Relaxed crystal structures

Na4OI2 (I4/mmm), relaxed in r2SCAN+rVV10:
{"group": "I4/mmm", "cell": {"a": 4.608, "c": 15.786}, "sites": [["Na", "4c", 0, 0.5, 0], ["Na", "4e", 0, 0, 0.143], ["I", "4e", 0, 0, 0.3478], ["O", "2a", 0, 0, 0]]}

Li3OI (Pm-3m), relaxed in r2SCAN+rVV10:
{"group": "Pm-3m", "cell": {"a": 4.115}, "sites": [["Li", "3d", 0.5, 0, 0], ["O", "1a", 0, 0, 0], ["I", "1b", 0.5, 0.5, 0.5]]}

Li3OI (P63/mmc), relaxed in r2SCAN+rVV10:
{"group": "P6_3/mmc", "cell": {"a": 6.166, "c": 5.344}, "sites": [["Li", "6h", 0.1225, 0.245, 0.25], ["O", "2a", 0, 0, 0], ["I", "2d", "1/3", "2/3", 0.75]]}

KIO3 (P213), relaxed in r2SCAN+rVV10:
{"group": "P2_13", "cell": {"a": 7.251}, "sites": [["K", "4a", 0.0846, 0.0846, 0.0846], ["I", "4a", 0.3932, 0.3932, 0.3932], ["O", "12b", 0.2818, 0.5753, 0.5228]]}
